Relaxed structures from a DFT study of Mn on Co's site at the basal ⟨a⟩ edge dislocation in Co (P63/mmc)

They can include metastable forms and reference structures, such as a clean host or a free molecule. Learned potentials proposed many of the starting structures, and made any amorphous part.

The defect in the dipole's cell (Co743Mn, net moment 1228.6 μB), relaxed in RPBE with the first 500 atoms held:
744
Lattice="39.1538 0 0 0.0682 24.4975 2.1788 0 0 8.7151" pbc="T T T"
Co 9.427 5.296 0.511
Co 12.111 5.293 0.528
Co 4.012 5.225 0.642
Co 6.728 5.303 0.561
Co 14.832 5.261 0.603
Co 19.924 0.987 0.742
Co 38.115 0.956 0.746
Co 1.569 1.085 0.725
Co 17.309 1.12 0.718
Co 4.181 1.202 0.7
Co 14.694 1.227 0.691
Co 6.795 1.272 0.68
Co 9.428 1.291 0.673
Co 12.07 1.279 0.676
Co 25.227 4.828 0.71
Co 27.77 4.785 0.712
Co 30.311 4.782 0.713
Co 32.853 4.818 0.712
Co 22.678 4.904 0.705
Co 35.397 4.888 0.71
Co 20.113 5.01 0.694
Co 37.952 4.985 0.704
Co 1.378 5.101 0.686
Co 17.511 5.135 0.667
Co 27.724 0.73 0.791
Co 30.327 0.726 0.792
Co 25.126 0.775 0.777
Co 32.924 0.762 0.779
Co 35.516 0.841 0.763
Co 22.529 0.862 0.76
Co 5.88 9.446 0.857
Co 10.704 9.447 0.927
Co 8.297 9.457 0.914
Co 13.114 9.45 0.887
Co 8.098 3.301 1.234
Co 10.758 3.294 1.22
Co 2.815 3.167 1.345
Co 16.056 3.208 1.316
Co 5.452 3.277 1.287
Co 13.414 3.287 1.257
Co 29.032 2.748 1.447
Co 23.881 2.838 1.432
Co 26.457 2.773 1.443
Co 31.605 2.765 1.446
Co 34.178 2.823 1.438
Co 21.295 2.939 1.408
Co 36.756 2.914 1.421
Co 0.197 3.033 1.391
Co 18.688 3.068 1.37
Co 31.555 6.834 1.409
Co 34.058 6.886 1.416
Co 36.555 6.968 1.428
Co 39.034 7.077 1.449
Co 36.426 11.074 1.426
Co 36.335 15.195 1.408
Co 19.091 7.109 1.463
Co 2.326 7.209 1.496
Co 16.668 7.256 1.538
Co 38.873 11.199 1.466
Co 2.159 11.333 1.507
Co 38.774 15.333 1.453
Co 2.073 15.455 1.482
Co 4.541 15.55 1.504
Co 7.018 15.61 1.521
Co 9.498 15.634 1.53
Co 11.977 15.621 1.527
Co 14.454 15.571 1.511
Co 4.726 7.351 1.606
Co 4.603 11.448 1.552
Co 7.053 11.51 1.598
Co 9.497 11.519 1.625
Co 11.937 11.513 1.614
Co 14.385 11.471 1.573
Co 7.105 7.394 1.748
Co 14.284 7.38 1.679
Co 9.499 7.357 1.81
Co 11.901 7.366 1.789
Co 8.084 5.301 2.708
Co 10.768 5.293 2.689
Co 13.466 5.29 2.739
Co 2.685 5.163 2.847
Co 16.184 5.202 2.819
Co 5.364 5.279 2.782
Co 34.017 8.931 2.846
Co 36.408 13.135 2.837
Co 36.248 17.255 2.838
Co 23.828 0.813 2.948
Co 21.228 0.921 2.93
Co 36.815 0.895 2.934
Co 0.264 1.021 2.915
Co 2.875 1.147 2.892
Co 18.617 1.054 2.909
Co 5.487 1.244 2.867
Co 16.001 1.18 2.883
Co 8.109 1.286 2.854
Co 10.75 1.288 2.852
Co 13.384 1.26 2.861
Co 26.499 4.802 2.89
Co 29.041 4.779 2.891
Co 31.582 4.795 2.891
Co 34.124 4.849 2.89
Co 23.953 4.862 2.887
Co 36.673 4.933 2.886
Co 0.084 5.042 2.875
Co 21.398 4.954 2.88
Co 18.818 5.07 2.862
Co 36.488 9.019 2.867
Co 38.945 9.135 2.894
Co 2.234 9.27 2.934
Co 38.848 13.268 2.879
Co 2.138 13.397 2.919
Co 38.682 17.392 2.898
Co 2 17.507 2.923
Co 4.494 17.596 2.936
Co 14.507 17.618 2.94
Co 6.996 17.656 2.944
Co 9.501 17.681 2.947
Co 12.005 17.668 2.946
Co 1.774 21.559 2.94
Co 17.234 21.588 2.938
Co 4.356 21.657 2.92
Co 6.929 21.723 2.91
Co 12.077 21.736 2.91
Co 14.652 21.68 2.919
Co 9.502 21.751 2.907
Co 26.424 0.747 2.964
Co 29.026 0.724 2.973
Co 31.626 0.739 2.966
Co 34.22 0.796 2.95
Co 16.754 9.315 2.956
Co 4.665 9.403 2.997
Co 14.325 9.43 3.032
Co 4.591 13.5 2.958
Co 14.402 13.522 2.971
Co 7.047 13.562 2.987
Co 9.499 13.581 2.998
Co 11.949 13.57 2.994
Co 35.703 21.3 3.024
Co 38.328 21.434 2.974
Co 9.501 9.449 3.107
Co 7.091 9.462 3.068
Co 11.908 9.45 3.091
Co 6.774 3.299 3.437
Co 9.428 3.297 3.399
Co 12.088 3.293 3.412
Co 1.503 3.099 3.549
Co 17.375 3.14 3.523
Co 4.133 3.23 3.496
Co 14.736 3.26 3.465
Co 25.169 2.801 3.617
Co 27.744 2.755 3.625
Co 30.319 2.752 3.626
Co 32.892 2.789 3.622
Co 22.59 2.884 3.6
Co 35.466 2.864 3.609
Co 19.995 3.001 3.57
Co 38.051 2.971 3.586
Co 32.807 6.855 3.591
Co 35.308 6.923 3.6
Co 37.798 7.02 3.615
Co 1.109 7.141 3.646
Co 35.2 11.022 3.585
Co 37.65 11.134 3.625
Co 37.553 15.265 3.612
Co 0.845 15.397 3.647
Co 3.142 19.59 3.646
Co 15.861 19.616 3.647
Co 5.689 19.667 3.643
Co 8.231 19.712 3.642
Co 10.772 19.718 3.642
Co 13.314 19.685 3.644
Co 36.955 23.383 3.635
Co 0.411 23.512 3.613
Co 18.601 23.545 3.607
Co 3.012 23.633 3.595
Co 5.606 23.722 3.579
Co 13.402 23.739 3.573
Co 15.998 23.662 3.589
Co 8.2 23.768 3.565
Co 10.802 23.773 3.561
Co 17.873 7.18 3.671
Co 3.531 7.281 3.721
Co 0.939 11.266 3.665
Co 3.38 11.396 3.708
Co 15.61 11.429 3.727
Co 3.305 15.506 3.672
Co 5.779 15.585 3.692
Co 8.258 15.627 3.706
Co 10.738 15.632 3.709
Co 13.216 15.601 3.699
Co 37.147 19.369 3.677
Co 0.583 19.487 3.654
Co 31.726 23.219 3.678
Co 34.343 23.275 3.661
Co 15.473 7.331 3.782
Co 5.828 11.487 3.755
Co 8.277 11.519 3.794
Co 10.717 11.517 3.803
Co 13.16 11.499 3.775
Co 5.916 7.396 3.861
Co 13.095 7.382 3.925
Co 8.299 7.373 3.97
Co 10.701 7.354 3.988
Co 6.728 5.302 4.919
Co 9.427 5.296 4.868
Co 12.111 5.294 4.886
Co 14.694 1.227 5.049
Co 6.795 1.272 5.037
Co 9.428 1.291 5.031
Co 12.07 1.279 5.034
Co 1.378 5.101 5.043
Co 17.511 5.135 5.024
Co 4.011 5.226 4.999
Co 14.831 5.261 4.96
Co 35.254 8.971 5.035
Co 37.628 13.2 5.037
Co 27.724 0.73 5.149
Co 25.126 0.775 5.135
Co 32.924 0.762 5.137
Co 35.516 0.841 5.121
Co 22.529 0.862 5.118
Co 19.924 0.987 5.099
Co 38.115 0.956 5.104
Co 1.569 1.085 5.083
Co 17.309 1.12 5.075
Co 4.181 1.202 5.058
Co 25.227 4.828 5.067
Co 27.77 4.785 5.07
Co 30.311 4.782 5.07
Co 32.853 4.818 5.07
Co 22.678 4.904 5.063
Co 35.397 4.888 5.068
Co 20.113 5.01 5.052
Co 37.952 4.985 5.061
Co 37.719 9.074 5.058
Co 1.014 9.201 5.09
Co 3.45 9.34 5.14
Co 0.915 13.334 5.078
Co 3.363 13.453 5.117
Co 37.459 17.326 5.054
Co 0.76 17.452 5.092
Co 3.245 17.555 5.109
Co 5.744 17.63 5.119
Co 13.257 17.647 5.123
Co 8.248 17.673 5.125
Co 10.753 17.679 5.126
Co 0.477 21.499 5.134
Co 3.067 21.612 5.108
Co 15.941 21.639 5.106
Co 5.642 21.695 5.093
Co 8.215 21.742 5.087
Co 10.789 21.749 5.087
Co 13.364 21.713 5.092
Co 30.327 0.726 5.15
Co 5.88 9.446 5.214
Co 15.539 9.382 5.171
Co 13.114 9.45 5.245
Co 5.819 13.536 5.153
Co 8.274 13.576 5.174
Co 10.724 13.579 5.176
Co 13.175 13.552 5.164
Co 34.384 21.243 5.232
Co 37.018 21.367 5.176
Co 10.704 9.447 5.285
Co 8.297 9.457 5.272
Co 5.452 3.278 5.645
Co 8.099 3.301 5.591
Co 10.759 3.294 5.577
Co 13.414 3.287 5.615
Co 0.197 3.033 5.748
Co 18.688 3.068 5.727
Co 2.815 3.167 5.703
Co 16.056 3.208 5.674
Co 6.902 23.75 5.75
Co 9.5 23.775 5.739
Co 12.103 23.761 5.744
Co 29.031 2.748 5.805
Co 23.881 2.838 5.789
Co 26.457 2.773 5.801
Co 31.605 2.765 5.803
Co 34.178 2.823 5.795
Co 21.295 2.939 5.766
Co 36.756 2.914 5.778
Co 31.555 6.834 5.767
Co 34.058 6.886 5.774
Co 36.555 6.968 5.786
Co 19.091 7.109 5.82
Co 39.034 7.077 5.806
Co 36.426 11.074 5.784
Co 38.873 11.199 5.823
Co 36.335 15.195 5.766
Co 38.774 15.333 5.81
Co 2.073 15.455 5.839
Co 38.447 19.429 5.842
Co 1.865 19.542 5.828
Co 4.416 19.633 5.823
Co 6.96 19.694 5.821
Co 9.501 19.72 5.82
Co 12.043 19.706 5.822
Co 14.587 19.655 5.824
Co 33.036 23.24 5.85
Co 35.649 23.324 5.827
Co 38.261 23.447 5.803
Co 19.906 23.478 5.797
Co 1.712 23.575 5.783
Co 17.298 23.608 5.777
Co 4.309 23.683 5.766
Co 14.7 23.706 5.76
Co 2.326 7.209 5.854
Co 16.668 7.256 5.895
Co 2.159 11.333 5.865
Co 4.603 11.448 5.91
Co 14.385 11.471 5.93
Co 4.541 15.55 5.861
Co 7.018 15.61 5.879
Co 9.498 15.634 5.888
Co 11.977 15.621 5.884
Co 14.454 15.571 5.869
Co 35.831 19.305 5.878
Co 4.726 7.352 5.964
Co 14.284 7.38 6.036
Co 7.053 11.51 5.956
Co 9.497 11.519 5.982
Co 11.937 11.513 5.972
Co 7.105 7.393 6.106
Co 11.901 7.366 6.147
Co 9.498 7.357 6.167
Co 10.768 5.293 7.047
Co 5.364 5.28 7.14
Co 8.084 5.301 7.065
Co 13.467 5.29 7.097
Co 2.875 1.147 7.249
Co 5.487 1.244 7.225
Co 16.001 1.18 7.24
Co 8.109 1.286 7.211
Co 10.75 1.288 7.21
Co 13.385 1.26 7.218
Co 26.499 4.802 7.247
Co 29.041 4.779 7.249
Co 31.582 4.795 7.249
Co 34.124 4.849 7.248
Co 23.953 4.862 7.244
Co 36.673 4.933 7.244
Co 0.084 5.042 7.233
Co 21.398 4.954 7.237
Co 18.818 5.07 7.22
Co 2.685 5.163 7.205
Co 16.184 5.202 7.176
Co 34.017 8.931 7.204
Co 36.488 9.019 7.225
Co 36.408 13.135 7.194
Co 38.848 13.268 7.237
Co 36.248 17.255 7.195
Co 26.424 0.747 7.322
Co 29.026 0.724 7.33
Co 31.626 0.739 7.323
Co 23.828 0.813 7.305
Co 34.22 0.796 7.308
Co 21.228 0.921 7.288
Co 36.815 0.895 7.292
Co 0.264 1.021 7.273
Co 18.617 1.054 7.266
Co 38.945 9.135 7.252
Co 2.234 9.27 7.291
Co 16.754 9.314 7.314
Co 2.138 13.397 7.276
Co 4.591 13.5 7.315
Co 14.402 13.522 7.328
Co 7.047 13.562 7.345
Co 38.682 17.392 7.256
Co 2 17.507 7.28
Co 4.494 17.596 7.293
Co 14.507 17.618 7.297
Co 6.996 17.656 7.302
Co 9.501 17.681 7.305
Co 12.005 17.668 7.304
Co 38.328 21.434 7.332
Co 1.774 21.558 7.298
Co 17.234 21.588 7.296
Co 4.356 21.658 7.278
Co 6.929 21.723 7.268
Co 12.077 21.736 7.267
Co 14.652 21.68 7.276
Co 9.502 21.751 7.265
Co 4.665 9.403 7.354
Co 14.325 9.43 7.389
Co 7.091 9.461 7.426
Co 11.908 9.45 7.449
Co 9.499 13.581 7.356
Co 11.949 13.57 7.351
Co 35.703 21.3 7.382
Co 9.501 9.449 7.464
Co 6.773 3.299 7.794
Co 9.428 3.296 7.756
Co 12.088 3.293 7.769
Co 14.736 3.26 7.823
Co 19.995 3.001 7.927
Co 38.051 2.971 7.944
Co 1.503 3.099 7.906
Co 17.375 3.14 7.881
Co 4.133 3.23 7.853
Co 32.807 6.855 7.948
Co 35.2 11.022 7.943
Co 5.605 23.722 7.937
Co 13.402 23.739 7.93
Co 15.998 23.662 7.947
Co 8.2 23.768 7.922
Co 10.802 23.773 7.919
Co 25.169 2.801 7.975
Co 27.744 2.755 7.982
Co 30.319 2.752 7.983
Co 32.892 2.789 7.979
Co 22.59 2.884 7.958
Co 35.466 2.864 7.967
Co 35.308 6.923 7.958
Co 37.798 7.02 7.973
Co 1.109 7.141 8.003
Co 17.873 7.18 8.028
Co 37.65 11.134 7.982
Co 0.939 11.266 8.022
Co 37.553 15.265 7.969
Co 0.845 15.397 8.005
Co 3.305 15.506 8.03
Co 5.779 15.585 8.049
Co 37.147 19.368 8.035
Co 0.583 19.487 8.012
Co 3.142 19.59 8.003
Co 15.861 19.616 8.005
Co 5.689 19.667 8
Co 8.231 19.712 7.999
Co 10.772 19.718 8
Co 13.314 19.685 8.001
Co 31.726 23.219 8.035
Co 34.343 23.275 8.018
Co 36.955 23.383 7.993
Co 0.411 23.512 7.971
Co 18.601 23.545 7.965
Co 3.012 23.633 7.953
Co 3.531 7.281 8.078
Co 15.473 7.33 8.139
Co 3.38 11.396 8.066
Co 15.61 11.429 8.085
Co 5.828 11.487 8.112
Co 13.16 11.5 8.132
Co 8.258 15.627 8.063
Co 10.738 15.632 8.067
Co 13.216 15.601 8.056
Co 5.916 7.397 8.218
Co 8.276 11.519 8.152
Co 10.717 11.517 8.16
Co 8.298 7.372 8.327
Co 10.701 7.354 8.346
Co 13.095 7.382 8.282
Co 35.254 8.971 9.392
Co 37.719 9.074 9.416
Co 1.014 9.201 9.448
Co 37.628 13.2 9.395
Co 0.915 13.334 9.435
Co 37.459 17.326 9.411
Co 0.76 17.452 9.449
Co 5.642 21.695 9.45
Co 8.215 21.742 9.444
Co 10.789 21.749 9.444
Co 13.364 21.713 9.449
Co 3.45 9.34 9.498
Co 15.539 9.382 9.529
Co 3.363 13.453 9.475
Co 5.819 13.536 9.511
Co 8.274 13.576 9.531
Co 10.724 13.579 9.534
Co 13.175 13.551 9.521
Co 3.245 17.555 9.466
Co 5.744 17.63 9.477
Co 13.257 17.647 9.48
Co 8.248 17.673 9.482
Co 10.753 17.679 9.484
Co 37.018 21.367 9.533
Co 0.477 21.499 9.492
Co 3.066 21.612 9.465
Co 15.941 21.639 9.463
Co 34.384 21.243 9.589
Co 1.712 23.575 10.14
Co 17.298 23.608 10.134
Co 4.309 23.683 10.124
Co 6.902 23.75 10.108
Co 14.7 23.706 10.117
Co 9.5 23.776 10.097
Co 12.103 23.761 10.102
Co 35.831 19.305 10.236
Co 38.447 19.429 10.2
Co 1.865 19.542 10.185
Co 4.416 19.632 10.18
Co 6.96 19.694 10.178
Co 9.501 19.72 10.178
Co 12.043 19.706 10.179
Co 14.587 19.655 10.181
Co 33.036 23.24 10.207
Co 35.649 23.324 10.184
Co 38.261 23.447 10.16
Co 19.906 23.478 10.154
Co 26.546 6.841 1.409
Co 29.05 6.819 1.407
Co 24.046 6.899 1.417
Co 21.556 6.99 1.432
Co 26.615 10.944 1.366
Co 29.067 10.918 1.357
Co 31.517 10.929 1.363
Co 24.161 11.002 1.394
Co 33.972 10.98 1.388
Co 21.71 11.1 1.434
Co 21.81 15.222 1.413
Co 19.269 11.233 1.478
Co 16.831 11.371 1.524
Co 19.375 15.364 1.459
Co 16.922 15.484 1.488
Co 29.081 17.145 2.545
Co 26.689 17.124 2.586
Co 31.479 17.117 2.582
Co 26.636 12.988 2.75
Co 29.075 12.981 2.731
Co 31.514 12.982 2.747
Co 24.298 17.143 2.717
Co 33.858 17.12 2.709
Co 24.104 8.945 2.848
Co 26.581 8.886 2.831
Co 29.058 8.867 2.824
Co 31.538 8.88 2.83
Co 24.172 13.039 2.793
Co 33.964 13.029 2.79
Co 21.732 13.161 2.844
Co 21.908 17.281 2.845
Co 21.639 9.043 2.872
Co 19.189 9.169 2.905
Co 19.296 13.3 2.887
Co 16.853 13.429 2.931
Co 19.474 17.422 2.902
Co 17 17.535 2.926
Co 22.46 21.323 3.021
Co 19.833 21.465 2.971
Co 25.101 21.22 3.082
Co 27.752 21.203 3.129
Co 30.412 21.2 3.13
Co 33.063 21.208 3.083
Co 27.884 15.047 3.428
Co 30.284 15.047 3.432
Co 27.841 10.93 3.538
Co 30.291 10.92 3.537
Mn 25.455 15.041 3.485
Co 32.696 15.042 3.481
Co 27.798 6.825 3.587
Co 30.302 6.822 3.586
Co 22.799 6.94 3.602
Co 25.295 6.867 3.591
Co 20.319 7.046 3.623
Co 32.744 10.949 3.552
Co 22.935 11.046 3.591
Co 25.388 10.951 3.557
Co 20.489 11.164 3.634
Co 35.121 15.126 3.555
Co 23.02 15.15 3.555
Co 20.594 15.295 3.617
Co 21.213 23.41 3.629
Co 18.05 11.304 3.68
Co 18.149 15.428 3.654
Co 15.69 15.532 3.679
Co 34.491 19.244 3.732
Co 23.66 19.264 3.729
Co 21.008 19.396 3.676
Co 18.42 19.517 3.655
Co 26.448 23.227 3.676
Co 29.087 23.208 3.682
Co 23.829 23.293 3.656
Co 26.391 19.204 3.814
Co 29.078 19.203 3.849
Co 31.767 19.196 3.813
Co 27.877 17.133 4.733
Co 30.28 17.136 4.732
Co 25.496 17.113 4.837
Co 32.668 17.1 4.815
Co 27.852 12.985 4.916
Co 30.291 12.979 4.913
Co 32.737 12.999 4.946
Co 25.341 8.912 5.018
Co 27.819 8.87 5.005
Co 30.298 8.868 5.005
Co 32.778 8.901 5.016
Co 22.87 8.988 5.038
Co 25.406 13.001 4.962
Co 22.958 13.099 4.998
Co 35.187 13.075 4.993
Co 20.517 13.229 5.044
Co 23.115 17.2 4.969
Co 35.048 17.182 4.961
Co 20.412 9.102 5.066
Co 17.97 9.241 5.106
Co 18.077 13.368 5.088
Co 15.629 13.481 5.131
Co 20.7 17.355 5.057
Co 18.242 17.481 5.095
Co 15.756 17.58 5.113
Co 18.531 21.529 5.132
Co 23.778 21.264 5.229
Co 21.143 21.395 5.173
Co 26.423 21.204 5.289
Co 29.081 21.203 5.315
Co 31.74 21.198 5.29
Co 26.667 15.047 5.644
Co 31.484 15.039 5.629
Co 29.077 15.052 5.604
Co 26.615 10.942 5.723
Co 29.065 10.918 5.714
Co 31.516 10.929 5.721
Co 33.972 10.98 5.746
Co 24.242 15.085 5.715
Co 33.906 15.072 5.696
Co 26.547 6.841 5.767
Co 29.05 6.818 5.765
Co 24.045 6.899 5.775
Co 21.556 6.989 5.789
Co 24.161 11 5.751
Co 21.711 11.099 5.791
Co 19.269 11.234 5.835
Co 21.814 15.221 5.769
Co 19.377 15.364 5.815
Co 16.923 15.484 5.847
Co 19.71 19.458 5.842
Co 17.138 19.57 5.829
Co 22.521 23.347 5.822
Co 25.137 23.253 5.847
Co 16.831 11.371 5.882
Co 25.017 19.22 5.947
Co 22.323 19.329 5.874
Co 27.765 23.213 5.858
Co 30.408 23.209 5.859
Co 27.738 19.202 6.017
Co 30.419 19.201 6.018
Co 33.129 19.204 5.953
Co 26.685 17.121 6.949
Co 29.081 17.144 6.902
Co 31.479 17.116 6.939
Co 26.631 12.991 7.112
Co 29.072 12.981 7.087
Co 31.513 12.983 7.104
Co 33.963 13.03 7.148
Co 24.304 17.138 7.08
Co 33.858 17.12 7.067
Co 24.104 8.947 7.206
Co 26.58 8.888 7.188
Co 29.059 8.865 7.182
Co 31.538 8.88 7.188
Co 21.639 9.042 7.229
Co 24.179 13.046 7.157
Co 21.736 13.16 7.199
Co 19.297 13.301 7.245
Co 21.911 17.282 7.199
Co 19.189 9.169 7.262
Co 16.854 13.429 7.289
Co 19.475 17.422 7.259
Co 17.001 17.535 7.284
Co 19.834 21.464 7.329
Co 25.101 21.222 7.439
Co 33.063 21.207 7.441
Co 22.46 21.324 7.378
Co 27.751 21.203 7.487
Co 30.413 21.2 7.487
Co 30.28 15.047 7.789
Co 32.692 15.042 7.838
Co 25.459 15.054 7.847
Co 27.875 15.05 7.792
Co 27.798 6.826 7.945
Co 30.302 6.821 7.944
Co 25.295 6.866 7.949
Co 27.841 10.925 7.896
Co 30.291 10.92 7.894
Co 32.744 10.949 7.91
Co 22.935 11.043 7.95
Co 25.389 10.961 7.914
Co 23.028 15.15 7.919
Co 35.12 15.126 7.912
Co 22.799 6.941 7.96
Co 20.319 7.046 7.98
Co 20.489 11.164 7.992
Co 18.05 11.304 8.037
Co 20.598 15.294 7.974
Co 18.152 15.428 8.011
Co 15.69 15.532 8.037
Co 21.01 19.396 8.033
Co 18.421 19.517 8.012
Co 26.448 23.227 8.033
Co 29.087 23.208 8.039
Co 23.829 23.293 8.014
Co 21.213 23.41 7.987
Co 34.491 19.244 8.089
Co 23.661 19.264 8.086
Co 26.383 19.202 8.17
Co 29.076 19.204 8.206
Co 31.767 19.196 8.17
Co 27.879 17.139 9.093
Co 30.282 17.136 9.089
Co 25.493 17.106 9.183
Co 32.669 17.1 9.172
Co 25.405 13.011 9.31
Co 27.854 12.983 9.271
Co 30.292 12.979 9.27
Co 32.738 12.999 9.303
Co 23.111 17.204 9.325
Co 35.049 17.182 9.318
Co 25.341 8.911 9.376
Co 27.819 8.873 9.363
Co 30.298 8.868 9.362
Co 32.778 8.901 9.374
Co 22.87 8.991 9.396
Co 20.412 9.102 9.423
Co 22.955 13.098 9.354
Co 35.187 13.075 9.35
Co 20.516 13.23 9.401
Co 18.076 13.368 9.445
Co 20.698 17.355 9.415
Co 17.97 9.241 9.464
Co 15.628 13.481 9.489
Co 18.241 17.482 9.453
Co 15.755 17.58 9.47
Co 21.143 21.395 9.53
Co 18.531 21.529 9.489
Co 26.424 21.206 9.645
Co 31.741 21.198 9.647
Co 23.78 21.261 9.588
Co 29.083 21.205 9.673
Co 26.679 15.042 9.984
Co 31.486 15.039 9.989
Co 29.082 15.052 9.962
Co 24.236 15.09 10.056
Co 33.907 15.071 10.053
Co 22.324 19.329 10.233
Co 19.709 19.459 10.199
Co 17.138 19.57 10.186
Co 27.765 23.214 10.216
Co 30.409 23.21 10.217
Co 22.521 23.347 10.179
Co 25.136 23.253 10.204
Co 25.025 19.216 10.308
Co 33.129 19.204 10.311
Co 27.735 19.206 10.373
Co 30.418 19.202 10.375
